Relaxed point defects in Li6TaSb17O48 (P1)

Each is one defect in a periodic cell, named by the atoms that it adds and removes. Nearby atoms may have rearranged, and its site needn't be the most stable one. Unless it was free, the lattice is the bulk crystal's, which may come from another functional.

Sb in place of one O atom (Li12O95Sb35Ta2, charge +1), loosely relaxed in r2SCAN:
144
Lattice="4.4961 0.0017 10.2223 11.2711 -0.0053 -0.0097 -0.0067 14.183 0.0052" pbc="T T T"
Sb 2.864 2.384 0.011
Sb 8.468 2.369 -0.007
Sb 2.898 7.069 0.051
O 3.978 1.006 0.826
O 9.616 1.014 0.819
O 1.248 1.609 0.814
O 6.887 1.597 0.832
O 4.022 5.697 0.838
O 9.653 5.805 0.772
O 3.942 10.466 0.814
O 1.285 11.079 0.831
O 6.853 11.051 0.846
O 6.853 6.255 0.853
O 9.533 10.456 0.862
O 1.329 6.181 0.961
O 8.392 3.454 1.745
O 11.162 8.581 1.684
O 2.75 3.417 1.784
O 5.53 3.818 1.793
O 11.158 3.825 1.812
O 2.761 8.121 1.815
O 8.374 8.126 1.762
O 5.51 8.547 1.801
O 2.741 12.89 1.775
O 8.356 12.883 1.779
O 5.506 13.311 1.791
O 11.172 13.298 1.811
Sb 9.663 0.108 2.529
Sb 9.672 4.863 2.517
Sb 4.042 9.588 2.548
Sb 4.052 0.139 2.558
Sb 12.337 2.442 2.568
Sb 6.72 2.488 2.575
Sb 4.053 4.801 2.571
Sb 6.686 7.192 2.588
Sb 12.422 7.158 2.642
Sb 9.618 9.56 2.589
Sb 6.684 11.967 2.575
Sb 12.353 11.982 2.605
O 2.346 1.033 3.335
O 7.998 1.073 3.318
O 5.233 1.484 3.322
O 10.84 1.457 3.302
O 8 5.781 3.317
O 5.21 6.173 3.331
O 10.829 6.259 3.274
O 2.311 10.508 3.266
O 7.988 10.514 3.317
O 10.86 10.901 3.264
O 5.192 10.959 3.287
O 2.377 5.743 3.389
O 12.376 3.327 4.289
O 6.778 3.388 4.291
O 3.856 3.871 4.282
O 9.518 3.974 4.264
O 6.776 8.08 4.293
O 12.342 8.15 4.279
O 3.79 8.668 4.257
O 9.489 8.65 4.285
O 12.384 12.81 4.336
O 6.735 12.866 4.286
O 3.837 13.388 4.266
O 9.459 13.388 4.261
Sb 2.287 0 5.144
Sb 7.899 0.043 5.097
Li 5.106 2.369 5.118
Li 10.703 2.356 5.087
Sb 2.272 4.646 5.139
Sb 7.933 4.743 5.121
Li 5.059 7.11 5.081
Li 10.712 7.097 5.138
Sb 7.907 9.499 5.094
Sb 2.234 9.554 5.095
Li 10.683 11.836 5.108
Li 5.067 11.884 5.069
O 6.31 10.35 5.723
O 3.352 10.942 5.784
O 6.362 0.914 5.945
O 11.98 0.855 5.928
O 3.429 1.4 5.902
O 9.057 1.413 5.884
O 11.993 5.519 5.934
O 3.405 6.042 5.904
O 9.025 6.164 5.932
O 11.904 10.302 5.933
O 9.036 10.875 5.924
O 6.352 5.54 5.954
O 4.834 7.972 6.829
O 4.971 12.858 6.824
O 10.517 3.341 6.899
O 7.805 3.729 6.882
O 13.432 3.677 6.889
O 10.523 8.064 6.908
O 7.722 8.498 6.861
O 13.384 8.477 6.867
O 10.584 12.768 6.882
O 7.825 13.225 6.877
O 13.455 13.186 6.919
O 4.882 3.367 6.957
Sb 3.332 7.028 7.542
Sb 5.965 9.521 7.49
Sb 3.411 2.266 7.632
Sb 9.035 2.289 7.614
Sb 9 7.1 7.643
Ta 6.021 4.709 7.673
Ta 11.621 4.673 7.661
Sb 11.687 9.436 7.684
Sb 3.542 11.728 7.67
Sb 9.09 11.798 7.652
Sb 6.122 14.143 7.664
Sb 11.742 14.129 7.656
O 4.649 0.978 8.415
O 10.278 0.997 8.372
O 13.041 1.343 8.447
O 10.235 5.727 8.378
O 13.02 6.13 8.425
O 10.203 10.408 8.441
O 7.413 1.35 8.461
O 4.587 5.748 8.453
O 7.409 6.114 8.466
O 12.889 10.806 8.515
O 7.484 10.926 8.476
O 6.272 3.756 9.332
O 11.896 3.76 9.325
O 8.932 3.182 9.378
O 14.549 3.156 9.376
O 14.493 7.934 9.376
O 8.88 7.985 9.399
O 11.752 8.473 9.397
O 8.979 12.778 9.387
O 6.167 13.231 9.402
O 11.73 13.306 9.405
O 14.449 12.719 9.503
O 6.032 8.266 9.571
Li 4.476 6.736 10.115
Sb 4.513 9.7 10.078
Li 15.748 0.024 10.197
Li 10.136 0.096 10.199
Li 4.562 4.282 10.211
Li 10.113 4.702 10.217
Sb 12.851 7.096 10.192
Li 10.096 9.495 10.217
Sb 7.431 11.943 10.201
Sb 12.85 11.922 10.178

Sb in place of one O atom (Li12O95Sb35Ta2, charge +3), loosely relaxed in r2SCAN:
144
Lattice="4.4961 0.0017 10.2223 11.2711 -0.0053 -0.0097 -0.0067 14.183 0.0052" pbc="T T T"
Li 0.05 0.095 0.013
Sb 2.877 2.376 0.013
Sb 2.905 7.111 0.038
O 3.969 0.979 0.822
O 9.599 0.964 0.78
O 1.225 1.64 0.784
O 6.876 1.576 0.823
O 4.012 5.726 0.833
O 9.604 5.786 0.763
O 6.824 6.29 0.828
O 3.97 10.465 0.823
O 6.864 11.026 0.821
O 1.331 6.24 0.911
O 9.536 10.464 0.859
O 1.314 11.025 0.855
O 8.392 3.426 1.738
O 11.162 8.583 1.665
O 8.365 12.865 1.74
O 2.742 3.427 1.766
O 5.524 3.816 1.785
O 11.149 3.852 1.796
O 8.373 8.133 1.751
O 2.749 8.155 1.816
O 5.51 8.559 1.802
O 2.743 12.867 1.784
O 5.508 13.278 1.773
O 11.141 13.253 1.771
Sb 9.661 0.105 2.518
Sb 12.324 2.476 2.54
Sb 9.648 4.863 2.506
Sb 4.066 0.112 2.554
Sb 6.711 2.479 2.563
Sb 4.051 4.812 2.557
Sb 6.677 7.196 2.582
Sb 12.416 7.152 2.623
Sb 4.05 9.591 2.556
Sb 9.614 9.55 2.585
Sb 6.69 11.941 2.562
Sb 12.346 11.97 2.6
O 10.811 6.272 3.237
O 2.341 1.056 3.27
O 7.99 1.056 3.308
O 10.849 1.45 3.273
O 5.234 1.458 3.319
O 7.977 5.772 3.298
O 5.201 6.183 3.327
O 7.998 10.515 3.317
O 10.876 10.872 3.269
O 5.194 10.959 3.3
O 2.361 5.744 3.368
O 2.36 10.559 3.365
O 9.438 13.373 4.244
O 12.374 3.317 4.279
O 6.772 3.364 4.29
O 3.847 3.878 4.266
O 9.507 3.983 4.255
O 6.778 8.079 4.291
O 12.329 8.152 4.257
O 9.492 8.637 4.278
O 3.816 8.683 4.287
O 6.718 12.855 4.264
O 12.336 12.854 4.309
O 3.781 13.396 4.287
Sb 13.476 0.1 5.028
Sb 7.874 0.023 5.086
Li 5.094 2.371 5.104
Li 10.656 2.387 5.057
Sb 2.264 4.649 5.126
Sb 7.911 4.743 5.105
Li 5.093 7.064 5.107
Li 10.687 7.063 5.117
Sb 2.24 9.491 5.102
Sb 7.916 9.482 5.095
Li 5.116 11.87 5.09
Li 10.655 11.853 5.082
O 6.337 10.373 5.707
O 6.278 0.8 5.948
O 11.917 0.896 5.901
O 3.384 1.414 5.865
O 9.007 1.396 5.892
O 6.333 5.529 5.947
O 11.979 5.511 5.92
O 3.401 6.046 5.89
O 8.994 6.177 5.914
O 11.978 10.347 5.937
O 9.075 10.833 5.938
O 3.471 10.756 6.046
O 13.356 8.421 6.845
O 13.379 13.247 6.829
O 10.505 3.322 6.897
O 7.796 3.738 6.874
O 13.429 3.684 6.882
O 4.843 7.969 6.851
O 10.486 8.08 6.882
O 7.683 8.51 6.872
O 10.561 12.793 6.861
O 7.79 13.172 6.87
O 4.89 3.327 6.959
O 4.981 12.622 6.999
Sb 3.342 7 7.545
Sb 5.94 9.558 7.462
Sb 11.672 0.002 7.626
Sb 3.395 2.255 7.606
Sb 9.005 2.301 7.609
Ta 11.61 4.664 7.649
Sb 8.972 7.095 7.63
Sb 11.692 9.396 7.639
Sb 9.095 11.78 7.648
Sb 14.557 11.907 7.557
Ta 6.017 4.691 7.668
Sb 6.127 14.097 7.697
O 4.573 0.867 8.355
O 10.229 0.992 8.403
O 13.011 1.33 8.414
O 4.571 5.711 8.444
O 10.222 5.731 8.351
O 13 6.141 8.417
O 10.322 10.475 8.443
O 13.072 10.786 8.436
O 7.385 1.346 8.45
O 7.378 6.142 8.471
O 7.498 10.889 8.481
O 6.29 3.746 9.319
O 11.897 3.753 9.312
O 11.835 13.261 9.343
O 14.548 3.102 9.362
O 8.931 3.178 9.375
O 14.52 7.902 9.382
O 8.895 8 9.381
O 11.809 8.541 9.385
O 14.593 12.53 9.402
O 8.991 12.751 9.379
O 6.196 13.233 9.444
O 6.087 8.379 9.532
Li 15.643 6.571 10.131
Sb 4.539 9.65 10.091
Li 10.137 0.077 10.212
Sb 12.948 2.354 10.203
Li 4.598 4.13 10.189
Li 10.102 4.717 10.21
Sb 12.842 7.102 10.182
Li 10.119 9.5 10.211
Sb 7.446 11.915 10.212
Sb 12.883 11.877 10.19

Sb in place of one O atom (Li12O95Sb35Ta2, charge +5), loosely relaxed in r2SCAN:
144
Lattice="4.4961 0.0017 10.2223 11.2711 -0.0053 -0.0097 -0.0067 14.183 0.0052" pbc="T T T"
Li 0.077 0.135 0.045
Li 5.637 0.112 0.005
Sb 8.471 2.345 -0.001
Sb 2.871 2.385 0.023
Li 5.654 4.669 0.006
Li 5.638 9.521 0.002
Sb 2.888 11.908 0.028
Sb 2.987 7.085 0.052
O 3.948 0.957 0.819
O 9.602 0.951 0.789
O 6.885 1.581 0.834
O 1.219 1.667 0.796
O 4.061 5.712 0.848
O 9.608 5.818 0.759
O 6.83 6.305 0.844
O 9.592 10.446 0.802
O 3.945 10.477 0.831
O 1.235 11.002 0.842
O 6.887 11.017 0.829
O 1.357 6.306 0.859
O 11.177 8.625 1.578
O 8.407 3.435 1.747
O 8.369 12.856 1.749
O 2.762 3.438 1.781
O 5.548 3.819 1.799
O 11.17 3.9 1.801
O 2.759 8.177 1.782
O 8.372 8.16 1.758
O 5.498 8.556 1.795
O 2.705 12.85 1.794
O 11.13 13.245 1.778
O 5.472 13.254 1.773
Sb 9.671 0.116 2.536
Sb 9.651 4.884 2.505
Sb 4.057 0.127 2.566
Sb 6.728 2.481 2.578
Sb 12.326 2.512 2.551
Sb 4.08 4.804 2.576
Sb 1.174 7.171 2.618
Sb 6.67 7.203 2.592
Sb 9.632 9.53 2.586
Sb 4.056 9.599 2.568
Sb 6.683 11.955 2.564
Sb 12.326 11.975 2.625
O 10.817 6.323 3.2
O 7.985 1.046 3.316
O 2.334 1.073 3.268
O 5.241 1.461 3.322
O 10.853 1.474 3.276
O 7.99 5.814 3.32
O 5.208 6.194 3.349
O 8.002 10.517 3.309
O 5.241 10.915 3.348
O 10.861 10.863 3.276
O 2.386 5.77 3.363
O 2.357 10.569 3.357
O 9.515 4.002 4.249
O 12.316 8.193 4.222
O 6.78 3.374 4.302
O 12.397 3.356 4.289
O 3.874 3.912 4.303
O 6.724 8.133 4.299
O 9.466 8.628 4.283
O 3.8 8.686 4.293
O 6.728 12.816 4.294
O 12.32 12.863 4.325
O 3.761 13.404 4.29
O 9.439 13.376 4.255
Sb 13.457 0.129 5.024
Sb 7.868 0.023 5.092
Li 5.095 2.368 5.113
Li 10.652 2.412 5.055
Sb 2.293 4.693 5.138
Sb 7.919 4.752 5.112
Li 5.08 7.115 5.101
Li 10.712 7.062 5.107
Sb 7.887 9.501 5.065
Sb 13.502 9.508 5.092
Li 5.11 11.835 5.144
Li 10.661 11.876 5.085
O 11.896 0.92 5.899
O 3.377 1.431 5.869
O 8.992 1.401 5.9
O 12.02 5.543 5.943
O 3.452 6.129 5.904
O 9.067 6.121 5.941
O 11.955 10.348 5.937
O 9.035 10.834 5.918
O 6.264 0.777 5.953
O 6.363 5.581 5.967
O 6.318 10.295 5.965
O 3.451 10.781 6.047
O 7.816 8.417 6.846
O 13.373 8.449 6.85
O 13.354 13.282 6.828
O 10.504 3.329 6.917
O 7.788 3.75 6.886
O 13.461 3.72 6.894
O 10.551 8.037 6.892
O 10.555 12.789 6.865
O 7.772 13.149 6.882
O 4.89 3.347 6.977
O 4.839 8.192 6.994
O 4.989 12.571 7.05
Sb 14.518 11.937 7.543
Sb 11.651 0.028 7.621
Sb 3.396 2.255 7.615
Sb 8.986 2.305 7.617
Sb 3.341 7.046 7.572
Sb 6.274 9.311 7.64
Sb 11.689 9.406 7.643
Sb 9.083 11.782 7.614
Ta 11.652 4.629 7.653
Ta 6.024 4.695 7.669
Sb 9.083 7.013 7.655
Sb 6.111 14.091 7.709
O 4.557 0.853 8.359
O 10.192 0.98 8.408
O 13 1.342 8.418
O 10.29 5.702 8.429
O 4.611 5.797 8.44
O 13.032 6.182 8.441
O 10.248 10.437 8.414
O 13.037 10.811 8.435
O 7.363 1.35 8.458
O 7.415 6.165 8.479
O 7.336 10.809 8.474
O 6.3 3.778 9.329
O 11.932 3.75 9.32
O 11.795 13.278 9.339
O 14.564 3.096 9.372
O 8.929 3.173 9.385
O 8.918 8.022 9.361
O 14.541 7.993 9.408
O 11.819 8.574 9.399
O 14.582 12.527 9.403
O 8.922 12.66 9.355
O 6.157 8.475 9.461
O 6.181 13.229 9.462
Sb 4.455 9.727 10.05
Li 4.582 4.181 10.183
Li 15.629 6.61 10.15
Sb 12.834 7.127 10.197
Sb 12.862 11.921 10.181

Sb in place of one O atom (Li12O95Sb35Ta2, charge -1), loosely relaxed in r2SCAN:
144
Lattice="4.4961 0.0017 10.2223 11.2711 -0.0053 -0.0097 -0.0067 14.183 0.0052" pbc="T T T"
Sb 8.463 7.098 0.012
Li 0.041 9.523 0.021
O 1.198 6.303 0.453
O 4.026 5.697 0.619
O 1.151 1.454 0.737
O 3.938 0.891 0.791
O 9.55 0.918 0.769
O 6.857 1.513 0.838
O 9.623 5.702 0.822
O 4.029 10.549 0.781
O 9.59 10.475 0.826
O 1.26 11.015 0.824
O 6.862 11 0.838
O 6.895 6.302 0.85
O 2.664 3.205 1.744
O 2.903 8.172 1.705
O 8.373 3.316 1.778
O 5.53 3.797 1.781
O 11.177 3.86 1.85
O 8.393 8.113 1.81
O 5.604 8.626 1.845
O 11.106 8.558 1.766
O 2.714 12.846 1.778
O 8.322 12.833 1.769
O 5.488 13.244 1.792
O 11.1 13.24 1.781
Sb 12.014 6.913 2.265
Sb 9.589 0.038 2.502
Sb 4.008 0.062 2.543
Sb 12.254 2.324 2.477
Sb 9.556 4.736 2.541
Sb 3.995 4.762 2.512
Sb 4.036 9.605 2.463
Sb 9.639 9.565 2.539
Sb 12.301 11.92 2.54
Sb 6.654 2.423 2.57
Sb 6.717 7.201 2.603
Sb 6.657 11.903 2.57
O 10.731 1.396 3.234
O 2.283 0.919 3.28
O 7.934 0.983 3.315
O 5.186 1.399 3.305
O 7.898 5.649 3.328
O 10.508 6.215 3.319
O 2.342 10.537 3.317
O 7.967 10.513 3.331
O 5.17 10.92 3.336
O 10.853 10.884 3.31
O 5.286 6.225 3.401
Sb 2.889 6.892 4.103
O 12.281 2.972 4.303
O 6.765 3.267 4.312
O 3.885 3.642 4.333
O 9.461 3.836 4.292
O 6.829 8.102 4.337
O 9.507 8.719 4.299
O 3.833 8.794 4.33
O 6.721 12.788 4.298
O 12.371 12.752 4.301
O 3.817 13.347 4.287
O 9.43 13.334 4.257
O 12.557 8.132 4.532
Sb 13.444 4.352 5.006
Li 10.632 2.241 5.079
Li 5.078 2.316 5.12
Sb 7.904 4.658 5.134
Li 10.712 7.036 5.135
Sb 7.912 9.518 5.126
Li 5.087 11.867 5.128
Li 10.663 11.868 5.095
Sb 7.867 14.168 5.103
Sb 13.501 14.16 5.097
Sb 13.459 9.721 5.161
Li 5.531 7.075 5.387
O 6.299 0.807 5.927
O 11.922 0.777 5.924
O 3.378 1.342 5.918
O 9.026 1.342 5.916
O 6.337 5.453 5.95
O 8.996 6.129 5.9
O 9.038 10.897 5.928
O 3.419 10.973 5.935
O 11.842 5.498 6.035
O 3.458 6.37 5.991
O 6.323 10.321 5.961
O 11.876 10.412 6.03
O 7.825 3.676 6.899
O 13.445 3.652 6.886
O 10.595 8.02 6.912
O 7.832 8.5 6.879
O 4.941 12.749 6.916
O 10.561 12.766 6.892
O 7.783 13.155 6.879
O 13.424 13.156 6.902
O 4.942 3.257 6.967
O 10.566 3.255 6.953
O 5.022 8.066 7.009
O 13.493 8.641 6.986
Sb 3.421 2.254 7.635
Sb 9.06 2.256 7.639
Sb 9.053 7.035 7.619
Ta 6.023 4.657 7.717
Ta 11.653 4.68 7.673
Sb 3.443 7.165 7.731
Sb 6.166 9.446 7.721
Sb 11.731 9.389 7.718
Sb 3.457 11.79 7.707
Sb 9.096 11.774 7.659
Sb 6.104 14.101 7.671
Sb 11.735 14.097 7.68
O 4.553 5.645 8.332
O 4.601 0.895 8.393
O 10.251 0.908 8.412
O 7.391 1.292 8.424
O 13.022 1.311 8.428
O 10.209 5.654 8.407
O 7.37 6.173 8.359
O 13.043 6.169 8.45
O 4.63 10.422 8.439
O 10.26 10.419 8.449
O 7.42 10.866 8.441
O 13.034 10.834 8.46
O 6.249 3.699 9.349
O 8.956 7.996 9.318
O 8.894 3.092 9.403
O 14.548 3.109 9.395
O 11.89 3.74 9.405
O 8.884 12.702 9.372
O 14.512 12.668 9.425
O 6.144 13.21 9.402
O 11.785 13.207 9.409
O 14.569 7.967 9.487
O 11.837 8.53 9.453
O 6.279 8.605 9.451
Li 10.126 0.006 10.216
Sb 7.298 2.277 10.213
Sb 12.926 2.324 10.203
Li 15.716 4.645 10.169
Li 10.116 4.717 10.213
Sb 7.417 7.131 10.184
Li 10.155 9.458 10.218
Sb 12.92 11.824 10.218
Sb 7.318 11.874 10.216
Li 15.722 14.168 10.192

Sb in place of one O atom (Li12O95Sb35Ta2, charge +2, atomic moments summing to 0.8 μB), loosely relaxed in r2SCAN:
144
Lattice="4.4961 0.0017 10.2223 11.2711 -0.0053 -0.0097 -0.0067 14.183 0.0052" pbc="T T T"
Li 0.014 0.051 -0.001
Sb 2.87 2.385 0.015
Sb 2.899 7.097 0.044
O 3.978 1.001 0.828
O 9.611 0.991 0.804
O 1.246 1.619 0.81
O 6.886 1.59 0.833
O 4.018 5.723 0.84
O 9.641 5.804 0.77
O 6.845 6.268 0.848
O 3.958 10.472 0.823
O 6.858 11.038 0.843
O 1.331 6.212 0.936
O 9.534 10.465 0.877
O 1.299 11.054 0.85
O 8.394 3.446 1.744
O 11.158 8.582 1.673
O 2.747 3.428 1.777
O 5.526 3.819 1.79
O 11.155 3.839 1.807
O 2.747 8.148 1.808
O 8.374 8.133 1.761
O 5.506 8.549 1.803
O 2.741 12.885 1.781
O 8.359 12.878 1.765
O 5.505 13.295 1.786
O 11.157 13.274 1.801
Sb 9.664 0.11 2.529
Sb 9.664 4.866 2.514
Sb 4.059 0.132 2.558
Sb 6.718 2.488 2.573
Sb 12.335 2.462 2.559
Sb 4.055 4.812 2.565
Sb 6.684 7.197 2.589
Sb 12.422 7.157 2.635
Sb 4.047 9.59 2.554
Sb 9.616 9.557 2.599
Sb 6.687 11.957 2.575
Sb 12.352 11.979 2.611
O 2.348 1.046 3.317
O 7.998 1.071 3.318
O 5.238 1.473 3.324
O 10.849 1.455 3.292
O 7.995 5.784 3.314
O 5.213 6.176 3.335
O 10.825 6.268 3.259
O 2.339 10.536 3.316
O 7.995 10.519 3.326
O 10.875 10.882 3.276
O 5.198 10.954 3.299
O 2.373 5.752 3.383
O 12.378 3.33 4.286
O 6.777 3.384 4.291
O 3.853 3.88 4.276
O 9.516 3.981 4.263
O 6.771 8.087 4.294
O 12.327 8.16 4.265
O 9.485 8.641 4.29
O 3.791 8.662 4.264
O 12.368 12.831 4.332
O 6.729 12.867 4.279
O 3.819 13.39 4.275
O 9.453 13.383 4.256
Sb 2.261 0.044 5.104
Sb 7.892 0.038 5.096
Li 5.105 2.373 5.115
Li 10.688 2.37 5.078
Sb 2.273 4.653 5.138
Sb 7.926 4.748 5.118
Li 5.073 7.095 5.095
Li 10.7 7.087 5.131
Sb 7.907 9.493 5.102
Sb 13.505 9.519 5.089
Li 10.679 11.842 5.106
Li 5.083 11.888 5.072
O 6.323 10.369 5.724
O 11.964 0.87 5.924
O 3.419 1.403 5.894
O 9.044 1.406 5.892
O 11.993 5.523 5.932
O 3.411 6.047 5.905
O 9.012 6.175 5.929
O 11.94 10.327 5.942
O 3.41 10.861 5.878
O 9.056 10.854 5.937
O 6.334 0.873 5.951
O 6.347 5.541 5.956
O 4.838 7.985 6.845
O 10.513 3.34 6.9
O 7.802 3.734 6.881
O 13.432 3.681 6.887
O 10.5 8.084 6.898
O 7.694 8.509 6.875
O 13.37 8.452 6.858
O 4.986 12.771 6.888
O 10.577 12.781 6.878
O 7.814 13.204 6.876
O 13.438 13.201 6.89
O 4.885 3.357 6.959
Sb 3.339 7.022 7.548
Sb 5.947 9.553 7.484
Sb 3.408 2.265 7.627
Sb 9.028 2.297 7.615
Sb 8.987 7.105 7.64
Sb 3.433 11.808 7.63
Ta 6.021 4.705 7.674
Ta 11.619 4.674 7.659
Sb 11.692 9.422 7.671
Sb 9.093 11.791 7.653
Sb 6.13 14.128 7.682
Sb 11.715 14.151 7.651
O 4.625 0.937 8.396
O 10.266 0.999 8.389
O 13.036 1.335 8.438
O 10.234 5.739 8.368
O 13.017 6.135 8.425
O 7.407 1.349 8.462
O 4.585 5.743 8.455
O 7.397 6.131 8.473
O 10.262 10.448 8.452
O 12.974 10.792 8.492
O 7.489 10.905 8.482
O 6.277 3.752 9.328
O 11.897 3.757 9.32
O 14.551 3.137 9.375
O 8.932 3.185 9.379
O 14.498 7.934 9.379
O 8.882 8.003 9.392
O 11.769 8.497 9.395
O 8.98 12.767 9.385
O 6.177 13.227 9.42
O 11.78 13.288 9.386
O 6.044 8.324 9.544
O 14.514 12.636 9.474
Li 15.709 6.698 10.116
Sb 4.515 9.691 10.1
Li 10.141 0.089 10.21
Sb 12.96 2.365 10.213
Li 4.568 4.252 10.201
Li 10.107 4.714 10.216
Sb 12.848 7.099 10.191
Li 10.107 9.499 10.219
Sb 7.436 11.931 10.21
Sb 12.863 11.9 10.192

Sb in place of one O atom (Li12O95Sb35Ta2, charge +4, atomic moments summing to 0.8 μB), loosely relaxed in r2SCAN:
144
Lattice="4.4961 0.0017 10.2223 11.2711 -0.0053 -0.0097 -0.0067 14.183 0.0052" pbc="T T T"
Li 0.065 0.122 0.034
Li 5.644 0.099 0.001
Sb 2.876 2.384 0.022
Sb 8.46 2.353 -0.007
Li 5.628 4.701 -0.003
Sb 2.943 7.111 0.044
Li 5.637 9.513 0.001
Sb 2.927 11.917 0.011
O 3.96 0.971 0.826
O 9.601 0.962 0.788
O 6.879 1.582 0.832
O 1.223 1.658 0.793
O 4.031 5.729 0.844
O 9.603 5.803 0.766
O 6.828 6.304 0.841
O 3.963 10.479 0.833
O 9.576 10.455 0.832
O 1.276 11.014 0.848
O 6.885 11.021 0.832
O 1.341 6.285 0.885
O 11.173 8.609 1.626
O 8.4 3.433 1.747
O 8.371 12.862 1.748
O 2.753 3.437 1.776
O 5.536 3.822 1.795
O 11.16 3.88 1.804
O 2.753 8.174 1.802
O 8.376 8.152 1.759
O 5.505 8.56 1.802
O 2.725 12.861 1.792
O 5.491 13.265 1.778
O 11.137 13.253 1.778
Sb 9.667 0.115 2.531
Sb 12.327 2.498 2.549
Sb 9.65 4.878 2.51
Sb 4.064 0.12 2.564
Sb 6.72 2.484 2.574
Sb 4.067 4.815 2.568
Sb 1.162 7.169 2.629
Sb 6.675 7.205 2.593
Sb 9.625 9.545 2.593
Sb 4.056 9.598 2.566
Sb 6.69 11.95 2.569
Sb 12.338 11.975 2.614
O 10.815 6.303 3.221
O 2.339 1.067 3.271
O 7.989 1.055 3.316
O 5.239 1.462 3.324
O 10.853 1.466 3.277
O 7.984 5.796 3.313
O 5.206 6.193 3.344
O 8.005 10.521 3.32
O 5.224 10.935 3.331
O 10.872 10.87 3.277
O 2.372 5.76 3.367
O 2.363 10.57 3.368
O 12.325 8.179 4.243
O 12.386 3.339 4.288
O 6.777 3.373 4.299
O 3.861 3.899 4.284
O 9.513 3.999 4.259
O 6.755 8.112 4.299
O 9.482 8.634 4.287
O 3.81 8.685 4.293
O 6.725 12.841 4.282
O 12.331 12.862 4.318
O 3.773 13.402 4.294
O 9.441 13.38 4.254
Sb 13.467 0.118 5.028
Sb 7.873 0.027 5.094
Li 5.094 2.373 5.111
Li 10.655 2.403 5.059
Sb 2.28 4.673 5.136
Sb 7.915 4.753 5.113
Li 5.086 7.095 5.111
Li 10.701 7.069 5.117
Sb 2.242 9.505 5.108
Sb 7.906 9.495 5.091
Li 5.113 11.85 5.124
Li 10.66 11.874 5.088
O 6.334 10.351 5.834
O 11.907 0.911 5.903
O 3.381 1.426 5.869
O 9.001 1.405 5.899
O 12 5.531 5.934
O 3.425 6.088 5.899
O 9.023 6.163 5.93
O 11.975 10.354 5.942
O 9.065 10.835 5.936
O 6.271 0.791 5.955
O 6.346 5.555 5.961
O 3.473 10.762 6.063
O 13.37 13.269 6.831
O 10.506 3.331 6.91
O 7.794 3.749 6.884
O 13.446 3.705 6.892
O 4.854 8.051 6.912
O 10.512 8.069 6.889
O 13.365 8.435 6.852
O 7.733 8.481 6.88
O 10.56 12.796 6.867
O 7.785 13.166 6.881
O 4.892 3.339 6.971
O 4.991 12.592 7.037
Sb 11.662 0.018 7.627
Sb 3.396 2.258 7.613
Sb 8.998 2.308 7.616
Sb 3.344 7.024 7.561
Sb 9.022 7.064 7.647
Sb 11.693 9.406 7.644
Sb 6.098 9.457 7.573
Sb 9.092 11.783 7.638
Sb 14.537 11.927 7.555
Ta 6.021 4.696 7.673
Ta 11.631 4.654 7.655
Sb 6.122 14.096 7.708
O 4.566 0.862 8.358
O 10.213 0.993 8.409
O 13.006 1.34 8.419
O 4.587 5.749 8.447
O 10.254 5.725 8.387
O 13.019 6.167 8.434
O 10.296 10.466 8.438
O 13.059 10.802 8.441
O 7.376 1.352 8.458
O 7.394 6.158 8.48
O 7.444 10.859 8.48
O 6.297 3.763 9.327
O 11.913 3.758 9.321
O 11.82 13.274 9.346
O 14.556 3.101 9.37
O 8.932 3.179 9.384
O 14.539 7.949 9.403
O 8.913 8.014 9.378
O 11.819 8.562 9.396
O 14.591 12.533 9.408
O 8.965 12.717 9.373
O 6.135 8.449 9.491
O 6.194 13.235 9.458
Li 15.628 6.58 10.144
Sb 4.497 9.69 10.079
Li 4.595 4.149 10.191
Sb 12.84 7.119 10.195
Sb 12.877 11.902 10.189
